Relaxed structures from a DFT study of one Mo atom on free-standing monolayer GaS with one S vacancy in the upper face

They can include metastable forms and reference structures, such as a clean host or a free molecule. Learned potentials proposed many of the starting structures, and made any amorphous part.

A slab (Ga32MoS31), relaxed in r2SCAN+rVV10:
64
Lattice="14.3082 0 0 -7.1541 12.3913 0 0 0 19" pbc="T T F"
S 1.78 3.12 7.049
S -1.81 3.173 6.995
S 3.507 12.348 6.965
S -3.519 12.35 7.012
S 7.152 12.382 7.002
S 5.362 3.108 7.147
S 8.928 3.116 7.141
S -0.001 6.196 7.136
S -1.784 9.277 7.112
S 1.796 9.272 7.113
S 0.004 12.377 7.101
S 3.592 6.196 7.187
S 7.147 6.221 7.16
S 10.702 6.224 7.169
S 5.413 9.323 7.224
S 8.902 9.335 7.218
Ga 12.463 1.051 7.916
Ga 1.821 1.008 8.007
Ga 8.957 1.015 8.148
Ga 5.365 1.011 8.16
Ga -0.017 4.111 8.158
Ga 3.54 4.104 8.187
Ga 10.742 4.136 8.181
Ga 7.145 4.159 8.221
Ga -1.79 7.233 8.21
Ga 1.784 7.23 8.216
Ga -3.561 10.328 8.196
Ga 0.007 10.308 8.18
Ga 3.572 10.34 8.18
Ga 5.377 7.253 8.265
Ga 8.918 7.266 8.258
Ga 7.157 10.435 8.399
Ga 12.472 0.959 10.312
Ga 1.833 0.789 10.419
Ga 5.397 1.003 10.597
Ga 8.962 1.02 10.591
Ga 3.552 4.034 10.639
Ga -0.037 4.126 10.611
Ga 10.722 4.103 10.635
Ga -1.79 7.222 10.646
Ga 1.793 7.216 10.648
Ga -3.549 10.307 10.643
Ga 0.021 10.298 10.621
Ga 3.595 10.328 10.625
Ga 7.14 4.167 10.659
Ga 5.384 7.271 10.701
Ga 8.913 7.292 10.693
Ga 7.192 10.859 10.901
S 3.621 0.003 11.68
S 10.783 0.032 11.652
S -1.736 3.027 11.74
S 5.356 3.062 11.705
S 8.933 3.08 11.692
S 3.553 6.119 11.706
S 0.001 6.177 11.706
S 10.729 6.175 11.707
S -1.761 9.281 11.722
S 1.81 9.287 11.711
S -5.366 9.376 11.721
S 5.394 9.378 11.705
S 0.033 12.375 11.676
S 1.583 2.91 11.767
S 7.151 6.208 11.779
Mo -0.061 0.988 12.035

A slab (Ga32MoS31), relaxed in r2SCAN+rVV10:
64
Lattice="14.3082 0 0 -7.1541 12.3913 0 0 0 19" pbc="T T F"
S -0.001 0.019 7.003
S -1.791 3.192 6.968
S -5.305 9.275 7.012
S 3.496 12.385 6.997
S 8.914 3.113 7.144
S -3.569 6.212 7.103
S 0.016 6.212 7.115
S 7.137 6.206 7.149
S -1.777 9.31 7.115
S 1.782 9.306 7.138
S 5.336 9.301 7.052
S 3.514 0.026 7.221
S 7.109 0.024 7.172
S 1.781 3.054 7.227
S 5.334 3.103 7.163
S 3.578 6.194 7.189
Ga 12.47 1.085 7.919
Ga 7.188 10.323 8.006
Ga 8.938 1.033 8.184
Ga -0.02 4.14 8.183
Ga 7.119 4.137 8.224
Ga 10.748 4.139 8.15
Ga -1.776 7.244 8.182
Ga 1.779 7.243 8.218
Ga 5.364 7.285 8.189
Ga 8.955 7.253 8.162
Ga -3.577 10.322 8.198
Ga -0.011 10.337 8.212
Ga 3.578 10.363 8.159
Ga 5.314 1.047 8.262
Ga 3.555 4.12 8.268
Ga 1.688 0.987 8.4
Ga 12.556 1.125 10.316
Ga 7.385 10.419 10.417
Ga 8.957 1.067 10.638
Ga 0.003 4.127 10.628
Ga 10.745 4.133 10.594
Ga -1.76 7.237 10.623
Ga 8.978 7.229 10.599
Ga 5.43 7.308 10.641
Ga -3.551 10.323 10.645
Ga 0 10.342 10.648
Ga 3.555 10.372 10.612
Ga 5.29 1.038 10.696
Ga 3.543 4.104 10.704
Ga 7.11 4.136 10.662
Ga 1.796 7.242 10.651
Ga 1.339 0.746 10.902
S 7.166 0.023 11.709
S 10.815 0.001 11.745
S 1.723 3.041 11.708
S 8.947 3.127 11.694
S 12.512 3.051 11.653
S -3.553 6.188 11.679
S 0.011 6.193 11.713
S 7.174 6.234 11.708
S 3.625 6.266 11.709
S -5.35 9.266 11.684
S -1.769 9.288 11.724
S 1.8 9.314 11.708
S -3.654 12.362 11.723
S 5.347 3.106 11.782
S 5.42 9.575 11.763
Mo 6.263 11.958 12.032

A slab (Ga32MoS31), relaxed in r2SCAN+rVV10:
64
Lattice="14.3082 0 0 -7.1541 12.3913 0 0 0 19" pbc="T T F"
S 14.284 0.014 7.002
S 1.768 3.188 6.964
S -5.36 9.297 7.05
S 5.283 9.271 7.013
S -3.519 12.379 6.995
S 5.371 3.109 7.141
S -0.04 6.208 7.113
S 3.546 6.207 7.101
S 7.147 6.202 7.147
S -1.806 9.301 7.136
S 1.754 9.305 7.112
S 7.176 0.019 7.169
S 10.77 0.022 7.218
S 12.504 3.049 7.224
S 8.951 3.099 7.16
S 10.706 6.19 7.187
Ga 1.815 1.081 7.915
Ga 7.098 10.318 8.008
Ga 3.537 4.134 8.148
Ga 5.347 1.029 8.181
Ga -0.003 4.135 8.18
Ga 7.166 4.132 8.221
Ga -1.802 7.239 8.216
Ga 1.752 7.239 8.18
Ga 5.33 7.248 8.16
Ga 8.92 7.281 8.187
Ga -0.012 10.333 8.21
Ga 3.553 10.318 8.196
Ga -3.602 10.358 8.158
Ga 8.971 1.043 8.258
Ga 10.73 4.116 8.265
Ga 12.595 0.983 8.399
Ga 1.731 1.117 10.311
Ga 6.904 10.419 10.42
Ga 5.329 1.062 10.635
Ga -0.025 4.121 10.625
Ga 3.539 4.128 10.592
Ga -1.819 7.238 10.648
Ga 1.737 7.232 10.621
Ga 5.307 7.223 10.597
Ga 8.854 7.306 10.639
Ga -0.022 10.338 10.646
Ga 3.529 10.318 10.643
Ga -3.58 10.367 10.611
Ga 8.995 1.034 10.693
Ga 7.175 4.132 10.659
Ga 10.742 4.101 10.701
Ga 12.945 0.741 10.901
S 7.12 0.019 11.707
S -1.747 3.038 11.706
S 1.772 3.043 11.652
S 5.338 3.123 11.691
S -0.034 6.187 11.71
S 3.529 6.182 11.676
S 7.111 6.229 11.705
S 10.659 6.263 11.706
S -1.823 9.31 11.706
S 1.746 9.283 11.722
S 5.329 9.262 11.68
S -3.682 12.388 11.74
S 3.631 12.357 11.721
S 8.938 3.102 11.779
S -5.443 9.574 11.768
Mo -6.285 11.959 12.036

A slab (Ga32MoS31), relaxed in r2SCAN+rVV10:
64
Lattice="14.3082 0 0 -7.1541 12.3913 0 0 0 19" pbc="T T F"
S -1.798 3.163 7.012
S -5.309 9.249 6.965
S 5.295 9.232 6.995
S 3.546 12.367 7.048
S 7.147 12.388 7.003
S 8.92 3.084 7.146
S -0.005 6.202 7.112
S 7.13 6.168 7.141
S 10.725 6.2 7.1
S -1.79 9.304 7.112
S 1.773 9.287 7.135
S 3.511 0.021 7.224
S 7.13 0.007 7.186
S 1.756 3.036 7.218
S 5.331 3.073 7.159
S 3.551 6.15 7.168
Ga 7.151 10.262 7.917
Ga 12.509 1.068 8.007
Ga 8.934 7.244 8.147
Ga 8.968 1.008 8.186
Ga -0.026 4.138 8.195
Ga 7.118 4.103 8.22
Ga 10.735 4.135 8.159
Ga -1.793 7.237 8.179
Ga 1.769 7.218 8.209
Ga 5.34 7.229 8.181
Ga -3.602 10.309 8.18
Ga -0.015 10.316 8.215
Ga 3.586 10.315 8.157
Ga 5.322 1.024 8.264
Ga 3.541 4.084 8.258
Ga 1.677 0.975 8.399
Ga 7.226 10.316 10.313
Ga 12.691 1.187 10.418
Ga 9.022 1.053 10.638
Ga -0.014 4.159 10.642
Ga 10.725 4.167 10.596
Ga 1.779 7.224 10.645
Ga 5.378 7.229 10.634
Ga 8.928 7.245 10.591
Ga -1.791 7.254 10.62
Ga -3.604 10.335 10.625
Ga -0.008 10.33 10.647
Ga 3.583 10.291 10.61
Ga 5.303 1.021 10.701
Ga 3.52 4.067 10.692
Ga 7.113 4.095 10.658
Ga 1.292 0.793 10.902
S 7.217 0.012 11.705
S 1.701 3.051 11.721
S 8.962 3.101 11.704
S 12.479 3.128 11.68
S -3.596 6.226 11.676
S -0.019 6.22 11.721
S 3.58 6.198 11.706
S 7.158 6.19 11.691
S -1.81 9.31 11.71
S 1.789 9.298 11.704
S 8.874 9.316 11.652
S 5.384 9.369 11.74
S -3.681 12.368 11.705
S 5.34 3.083 11.779
S 3.826 12.302 11.766
Mo 6.312 11.839 12.035

A slab (Ga32MoS31, net moment 4 μB), relaxed in r2SCAN+rVV10:
64
Lattice="14.3082 0 0 -7.1541 12.3913 0 0 0 19" pbc="T T F"
Mo 7.129 10.301 6.359
S 1.791 3.143 7.912
S -7.098 12.345 7.918
S -3.533 12.386 7.91
S 7.182 0.004 8.002
S -1.766 3.057 8.029
S 5.384 3.101 7.981
S 8.968 3.082 8.004
S -0.012 6.2 7.985
S 3.578 6.208 7.983
S 7.161 6.186 7.995
S 10.729 6.168 8.023
S -1.797 9.292 7.972
S 1.781 9.297 7.981
S 5.369 9.295 8.033
S 8.93 9.279 8.008
S 3.612 12.38 8.028
Ga 5.375 1.031 9.05
Ga 1.859 1.078 8.996
Ga 3.574 4.127 9.036
Ga 8.969 1.026 9.099
Ga 12.584 0.985 9.127
Ga 0.018 4.132 9.074
Ga 7.176 4.107 9.071
Ga 10.758 4.093 9.105
Ga -1.791 7.233 9.072
Ga 1.774 7.233 9.062
Ga 5.369 7.189 9.084
Ga 8.945 7.19 9.099
Ga -0.01 10.324 9.062
Ga 3.53 10.331 9.114
Ga -3.552 10.36 9.05
Ga 7.163 10.339 9.267
Ga 1.538 1.104 11.447
Ga 13.047 0.726 11.542
Ga 5.305 1.035 11.491
Ga 9.018 1.007 11.539
Ga -0.003 4.136 11.519
Ga 3.571 4.126 11.475
Ga 7.185 4.112 11.511
Ga 10.793 4.053 11.544
Ga 1.757 7.237 11.503
Ga 5.359 7.231 11.523
Ga -1.821 7.252 11.508
Ga 8.903 7.284 11.541
Ga -0.047 10.333 11.502
Ga -3.669 10.379 11.492
Ga 3.545 10.32 11.562
Ga 6.945 10.622 11.702
S 3.419 0.062 12.5
S -1.7 2.96 12.539
S 3.703 12.386 12.544
S 7.132 0.008 12.55
S 1.799 3.134 12.576
S 5.364 3.102 12.552
S 8.965 3.078 12.602
S -0.034 6.217 12.575
S 3.555 6.192 12.552
S 7.146 6.186 12.583
S 10.715 6.191 12.562
S 5.295 9.249 12.641
S -1.869 9.333 12.555
S 1.727 9.294 12.587
S 8.829 9.406 12.559

A slab (Ga32MoS31, net moment 2 μB), relaxed in r2SCAN+rVV10:
64
Lattice="14.3082 0 0 -7.1541 12.3913 0 0 0 19" pbc="T T F"
Mo 5.389 11.288 6.381
S -0.024 0.05 7.884
S 1.801 3.138 7.903
S 12.5 3.114 7.948
S -3.533 12.369 7.907
S 5.375 3.112 7.973
S 8.939 3.112 7.977
S -0.004 6.194 7.974
S 3.586 6.213 7.997
S 7.156 6.225 7.994
S 10.706 6.215 8.019
S -5.392 9.338 8.031
S -1.789 9.282 7.98
S 1.795 9.288 7.994
S 0.006 12.379 7.97
S 3.588 12.358 7.998
S 5.373 9.35 8.104
Ga 5.364 1.034 9.029
Ga 1.867 1.073 8.987
Ga 0.003 4.118 9.028
Ga 3.57 4.128 9.044
Ga 8.903 1.059 9.056
Ga 12.527 1.082 9.104
Ga 10.733 4.136 9.069
Ga 7.153 4.151 9.06
Ga -1.786 7.224 9.069
Ga 1.775 7.217 9.072
Ga 5.37 7.19 9.114
Ga 8.929 7.268 9.107
Ga -3.558 10.341 9.075
Ga -0.01 10.313 9.064
Ga 3.51 10.314 9.18
Ga 7.21 10.443 9.191
Ga 1.706 0.765 11.453
Ga 5.362 1.031 11.468
Ga 8.941 1.028 11.501
Ga -0.004 4.025 11.467
Ga 3.545 4.071 11.486
Ga 10.758 4.074 11.51
Ga 7.153 4.167 11.5
Ga -1.784 7.19 11.505
Ga 1.767 7.184 11.512
Ga 8.909 7.329 11.547
Ga -3.575 10.319 11.522
Ga -0.011 10.294 11.507
Ga 12.629 0.74 11.557
Ga 5.381 7.311 11.557
Ga 3.547 10.303 11.616
Ga 7.16 10.994 11.584
S 1.756 2.926 12.487
S 12.554 2.936 12.522
S 5.369 3.096 12.543
S -5.435 9.438 12.55
S -0.009 12.378 12.543
S 8.932 3.097 12.561
S -0.009 6.101 12.551
S 3.572 6.168 12.552
S 7.151 6.225 12.598
S 10.718 6.182 12.553
S 1.744 9.236 12.612
S -1.788 9.254 12.577
S 5.43 9.41 12.554
S -3.537 12.386 12.567
S 3.519 12.382 12.619

A slab (Ga32MoS31), relaxed in r2SCAN+rVV10:
64
Lattice="14.3082 0 0 -7.1541 12.3913 0 0 0 19" pbc="T T F"
S 14.306 -0.001 6.981
S -1.817 3.167 7.287
S 1.812 3.167 7.286
S -5.32 9.236 7.287
S 5.315 9.236 7.287
S -3.506 12.378 7.287
S 3.502 12.378 7.287
S 7.152 0.005 7.392
S 5.367 3.1 7.387
S 8.936 3.1 7.387
S -0.002 6.186 7.396
S 3.58 6.192 7.392
S 7.152 6.191 7.387
S 10.724 6.193 7.392
S -1.799 9.298 7.396
S 1.794 9.298 7.396
Ga 1.818 1.051 8.186
Ga 12.486 1.051 8.187
Ga 7.152 10.29 8.187
Ga -0.002 4.091 8.445
Ga -3.613 10.346 8.445
Ga 3.609 10.345 8.446
Ga 5.363 1.032 8.455
Ga 8.94 1.033 8.455
Ga 3.575 4.13 8.455
Ga 7.152 4.13 8.46
Ga 10.729 4.13 8.454
Ga -1.789 7.229 8.456
Ga 1.784 7.229 8.456
Ga 5.364 7.228 8.455
Ga 8.941 7.228 8.454
Ga -0.003 10.324 8.456
Mo 14.307 0 9.593
Ga 5.351 1.038 10.897
Ga 8.956 1.038 10.897
Ga -0.001 4.081 10.897
Ga 3.572 4.117 10.897
Ga 7.153 4.132 10.894
Ga 10.733 4.117 10.896
Ga -1.788 7.23 10.886
Ga 1.786 7.23 10.887
Ga 5.376 7.24 10.897
Ga 8.931 7.24 10.896
Ga -0.001 10.326 10.887
Ga -3.621 10.352 10.897
Ga 3.619 10.352 10.898
Ga 1.684 0.974 11.082
Ga 12.622 0.974 11.082
Ga 7.153 10.446 11.083
S 7.154 0.007 11.949
S -0.001 6.18 11.942
S 3.582 6.194 11.948
S 10.725 6.194 11.948
S -1.804 9.303 11.943
S 1.802 9.303 11.943
S 3.592 0.005 12.019
S 10.715 0.005 12.019
S 1.798 3.11 12.018
S 5.367 3.101 11.968
S 8.939 3.101 11.968
S 12.507 3.11 12.018
S 7.153 6.194 11.968
S 5.36 9.279 12.019
S 8.946 9.279 12.019

A slab (Ga32MoS31), relaxed in r2SCAN+rVV10:
64
Lattice="14.3082 0 0 -7.1541 12.3913 0 0 0 19" pbc="T T F"
S -5.27 9.192 7.074
S -3.442 12.358 7.074
S 7.177 0.011 7.24
S 1.764 3.162 7.151
S 3.538 6.218 7.222
S 10.732 6.169 7.24
S 5.297 9.281 7.151
S 10.661 0.006 7.306
S 5.341 3.108 7.269
S 8.928 3.105 7.309
S 12.479 3.153 7.306
S -0.016 6.198 7.281
S 7.132 6.21 7.269
S -1.777 9.286 7.269
S 1.778 9.304 7.281
S -6.882 12.234 7.708
Mo 12.578 0.997 8.232
Ga -3.603 10.34 8.248
Ga 5.388 1.012 8.301
Ga 2.176 1.18 8.3
Ga 7.121 4.148 8.338
Ga 3.533 4.167 8.3
Ga -1.814 7.22 8.335
Ga 1.765 7.24 8.337
Ga 5.311 7.247 8.3
Ga 8.971 7.218 8.301
Ga 7.219 9.916 8.3
Ga -0.006 10.35 8.335
Ga 8.899 1.058 8.401
Ga 0.012 4.122 8.354
Ga 10.687 4.153 8.401
Ga 3.589 10.318 8.354
Ga 14.108 0.115 10.209
Ga 11.902 1.389 10.56
Ga 1.894 1.204 10.712
Ga 3.521 4.173 10.748
Ga 5.3 7.255 10.748
Ga 7.057 10.149 10.712
Ga -3.671 10.379 10.71
Ga 5.3 1.03 10.751
Ga 8.825 1.04 10.841
Ga -0.04 4.129 10.799
Ga 7.106 4.157 10.766
Ga 10.665 4.228 10.84
Ga -1.84 7.249 10.769
Ga 1.75 7.25 10.775
Ga 8.912 7.285 10.751
Ga -0.044 10.359 10.769
Ga 3.558 10.36 10.799
S 5.307 3.113 11.8
S -0.048 6.221 11.841
S 3.535 6.219 11.846
S 7.111 6.238 11.8
S -1.866 9.337 11.784
S 1.742 9.321 11.84
S 3.521 0.019 11.852
S 7.058 0.007 11.897
S 10.637 0.025 11.926
S 8.877 3.135 11.875
S 1.772 3.168 11.902
S 12.451 3.166 11.926
S 10.676 6.274 11.896
S 5.296 9.272 11.902
S 8.898 9.331 11.852

A slab (Ga32MoS31, net moment 2 μB), relaxed in r2SCAN+rVV10:
64
Lattice="14.3082 0 0 -7.1541 12.3913 0 0 0 19" pbc="T T F"
S 7.153 12.304 6.897
S 1.851 3.136 7.128
S 12.453 3.136 7.128
S 5.373 3.097 7.433
S 8.932 3.097 7.433
S 3.581 6.191 7.415
S 7.152 6.198 7.379
S 10.723 6.191 7.415
S -5.316 9.272 7.35
S -1.769 9.28 7.391
S 1.765 9.28 7.391
S 5.312 9.272 7.35
S -0.002 12.387 7.448
S 3.505 0.037 7.53
S 10.8 0.037 7.53
S -0.002 6.058 7.609
Ga 7.152 10.417 8.201
Ga 1.483 1.111 8.326
Ga 12.822 1.111 8.326
Ga -0.002 3.767 8.4
Ga 3.508 4.088 8.422
Ga 10.797 4.088 8.422
Ga 5.343 1.038 8.496
Ga 8.962 1.038 8.496
Ga 7.152 4.154 8.488
Ga -1.8 7.214 8.478
Ga 1.796 7.215 8.478
Ga 5.373 7.236 8.457
Ga 8.931 7.236 8.457
Ga -3.561 10.323 8.459
Ga -0.002 10.308 8.487
Ga 3.558 10.323 8.459
Mo -0.002 1.789 10.37
Ga 7.152 10.68 10.647
Ga 5.415 1.072 10.922
Ga 8.889 1.072 10.922
Ga 3.526 4.106 10.886
Ga 10.779 4.106 10.886
Ga 7.152 4.189 10.923
Ga -1.84 7.247 10.897
Ga 1.837 7.247 10.897
Ga 5.405 7.3 10.891
Ga 8.899 7.3 10.891
Ga -3.522 10.26 10.895
Ga -0.002 10.306 10.936
Ga 3.518 10.26 10.895
Ga -0.002 4.179 11.094
Ga 1.904 0.666 11.178
Ga 12.4 0.667 11.178
S 5.461 9.458 11.856
S 8.844 9.458 11.856
S 5.358 3.135 11.98
S 8.946 3.135 11.98
S -0.002 6.237 11.954
S 3.615 6.212 11.954
S 10.69 6.212 11.954
S 7.152 6.257 12.01
S -1.778 9.259 12.041
S 1.774 9.259 12.041
S -0.002 12.386 12.02
S 1.808 3.052 12.079
S 12.496 3.052 12.08
S -3.408 12.287 12.102
S 3.404 12.287 12.103

A slab (Ga32MoS31, net moment 2 μB), relaxed in r2SCAN+rVV10:
64
Lattice="14.3082 0 0 -7.1541 12.3913 0 0 0 19" pbc="T T F"
S 14.235 0.042 6.894
S 3.646 0.034 7.131
S 8.948 9.217 7.13
S -1.778 3.152 7.347
S 3.535 12.355 7.347
S 7.156 0.005 7.411
S 5.372 3.104 7.433
S 8.947 3.094 7.377
S 0.003 6.218 7.388
S 3.578 6.194 7.449
S 7.152 6.186 7.432
S 10.727 6.191 7.411
S 1.77 9.279 7.388
S 1.789 3.014 7.529
S 5.437 9.334 7.528
S -1.901 9.358 7.603
Ga 12.6 0.986 8.197
Ga 1.705 0.727 8.326
Ga 7.377 10.551 8.326
Ga 5.301 0.993 8.422
Ga 8.944 7.304 8.421
Ga -3.881 10.501 8.397
Ga 8.957 1.034 8.454
Ga 0.01 4.143 8.457
Ga 3.574 4.106 8.497
Ga 7.178 4.117 8.487
Ga 10.737 4.117 8.454
Ga -1.801 7.223 8.475
Ga 1.777 7.235 8.486
Ga 5.385 7.243 8.496
Ga -0.002 10.339 8.475
Ga 3.571 10.311 8.456
Mo -5.606 11.497 10.371
Ga 12.833 0.852 10.642
Ga 5.324 1 10.886
Ga 9.029 1.03 10.888
Ga 7.208 4.099 10.923
Ga 10.776 4.056 10.888
Ga -0.024 4.21 10.894
Ga 3.639 4.151 10.923
Ga -1.794 7.173 10.893
Ga 1.774 7.237 10.934
Ga 5.377 7.162 10.923
Ga 8.95 7.279 10.885
Ga 3.496 10.307 10.893
Ga 0.044 10.357 10.894
Ga -3.533 10.3 11.087
Ga 1.53 1.314 11.186
Ga 6.783 10.403 11.183
S 10.927 0 11.851
S -1.692 2.929 11.851
S -1.751 9.271 11.95
S 7.193 0.023 11.953
S 5.399 3.072 11.98
S 9 3.064 12.007
S -0.021 6.222 12.038
S 3.576 6.196 12.018
S 7.193 6.179 11.979
S 10.73 6.15 11.952
S 1.755 9.298 12.038
S 3.553 0.039 12.077
S 1.786 3.297 12.106
S 5.192 9.194 12.105
S 8.897 9.293 12.079

A slab (Ga32MoS31), relaxed in r2SCAN+rVV10:
64
Lattice="14.3082 0 0 -7.1541 12.3913 0 0 0 19" pbc="T T F"
S 8.888 3.196 7.034
S -0.161 12.356 7.025
S 10.565 0.004 7.081
S 12.427 3.228 7.098
S 14.09 0.06 7.176
S 5.298 3.079 7.178
S 3.525 6.149 7.19
S -0.011 6.216 7.224
S 7.133 6.223 7.152
S -3.618 6.297 7.188
S -1.814 9.325 7.235
S 1.816 9.304 7.241
S 8.912 9.332 7.246
S 3.447 0.005 7.34
S 1.716 3.038 7.271
S 5.355 9.258 7.251
Ga 8.719 1.103 8.066
Ga 12.235 1.197 8.13
Ga 7.11 4.141 8.19
Ga 10.633 4.216 8.213
Ga 0.003 10.37 8.247
Ga 1.585 0.975 8.348
Ga 5.331 1.018 8.266
Ga -0.068 4.136 8.276
Ga 3.522 4.092 8.289
Ga 1.788 7.232 8.303
Ga 5.324 7.157 8.257
Ga -1.8 7.259 8.289
Ga 8.887 7.256 8.288
Ga 3.591 10.394 8.286
Ga 7.125 10.357 8.275
Ga -3.605 10.316 8.367
Mo 6.779 12.325 9.848
Ga 9.002 1.236 10.455
Ga 11.48 1.31 10.562
Ga 7.121 4.119 10.628
Ga 5.481 1.008 10.705
Ga 3.522 4.03 10.722
Ga -0.062 4.059 10.703
Ga 10.669 4.269 10.665
Ga 5.394 7.031 10.681
Ga 1.853 7.242 10.743
Ga 8.935 7.218 10.737
Ga -1.721 7.258 10.722
Ga 3.952 10.299 10.718
Ga 0.169 10.387 10.685
Ga -3.481 10.282 10.799
Ga 1.64 0.752 10.985
Ga 7.37 10.3 11.037
S 7.383 0.067 11.719
S 12.379 3.148 11.732
S 8.893 3.18 11.709
S 1.988 9.38 11.745
S 1.719 2.978 11.772
S 5.369 3.069 11.754
S 3.576 6.094 11.798
S 7.185 6.11 11.788
S 0.04 6.171 11.768
S -3.55 6.274 11.788
S 5.53 9.007 11.789
S -1.612 9.324 11.792
S 5.194 12.064 11.769
S -3.479 12.367 11.81
S -5.198 9.192 11.975

A slab (Ga32MoS31, net moment 2 μB), relaxed in r2SCAN+rVV10:
64
Lattice="14.3082 0 0 -7.1541 12.3913 0 0 0 19" pbc="T T F"
S 2.055 3.162 6.657
S 3.278 12.222 6.844
S -0.003 0.012 6.9
S -5.233 9.181 6.859
S 5.295 9.278 6.927
S 7.188 6.188 7.034
S 1.7 9.145 7.032
S 5.448 3.099 7.109
S 3.619 6.181 7.075
S -1.75 9.154 7.051
S -3.525 12.347 7.061
S -0.048 12.339 7.088
S 9.028 3.082 7.226
S 10.779 6.027 7.183
S 12.549 2.838 7.354
S 0.021 5.886 7.361
Ga 1.852 1.155 7.841
Ga 7.238 10.231 7.867
Ga 12.172 0.545 7.988
Ga 0.298 3.682 8.128
Ga 3.603 4.107 8.112
Ga 8.982 7.211 8.103
Ga 5.402 7.263 8.088
Ga -3.552 10.229 8.079
Ga -0.027 10.242 8.148
Ga 3.474 10.21 8.066
Ga 5.376 1.031 8.163
Ga 8.863 0.981 8.185
Ga 7.202 4.169 8.184
Ga -1.784 7.118 8.23
Ga 1.812 7.127 8.184
Ga 10.826 4.031 8.409
Mo -0.255 1.378 9.258
Ga 7.177 10.873 10.19
Ga 5.407 7.398 10.519
Ga 8.886 7.403 10.541
Ga -3.579 10.326 10.519
Ga 3.545 10.389 10.526
Ga 5.358 1.088 10.584
Ga 8.891 1.058 10.637
Ga 3.516 4.149 10.614
Ga 7.134 4.241 10.606
Ga -1.809 7.194 10.64
Ga 1.783 7.187 10.591
Ga -0.021 10.302 10.588
Ga 1.693 1.124 10.782
Ga -0.11 3.61 10.91
Ga 10.731 4.177 10.869
Ga 12.405 1.301 11.064
S 5.485 9.572 11.416
S -0.013 5.991 11.49
S -5.505 9.549 11.474
S 3.55 0.015 11.584
S 5.358 3.155 11.637
S 3.644 6.274 11.607
S 7.138 6.332 11.643
S 1.785 9.281 11.637
S 8.839 3.124 11.718
S 10.628 6.344 11.716
S -1.809 9.292 11.666
S -0.053 12.383 11.661
S 10.624 0 11.767
S 1.933 3.144 12.007
S 12.293 3.271 12.343
